Relaxed surfaces of Ti3Al25 (R-3m)

Miller indices refer to the conventional cell with roughly a = 5.6 Å, c = 48.6 Å. A slab's termination, or an adsorbate's site, needn't be the most stable one. Unless it was free, the lattice is the bulk crystal's, which may come from another functional.

A (0001) slab (25 Al and 3 Ti atoms), relaxed in r2SCAN:
28
Lattice="5.6161 0 0 -2.808 4.8636 0 0 0 28.6096" pbc="T T F"
Al 0 0 7.376
Al 2.808 0.01 7.395
Al 1.412 2.427 7.395
Al 4.204 2.427 7.395
Al 1.418 0.819 9.723
Al 4.198 0.819 9.723
Al 0 3.242 9.668
Al 2.808 3.227 9.723
Al 0 1.631 11.989
Al -1.396 4.048 11.989
Al 1.396 4.048 11.989
Ti 2.808 1.621 12.102
Ti 0 0 14.305
Al 2.808 0 14.305
Al -1.404 2.432 14.305
Al 1.404 2.432 14.305
Ti 0 3.242 16.507
Al 1.412 0.815 16.621
Al 4.204 0.815 16.621
Al 2.808 3.233 16.621
Al 0 1.637 18.886
Al 2.808 1.621 18.941
Al -1.39 4.045 18.886
Al 1.39 4.045 18.886
Al 0 0 21.234
Al -1.396 2.437 21.215
Al 1.396 2.437 21.215
Al 0 4.854 21.215
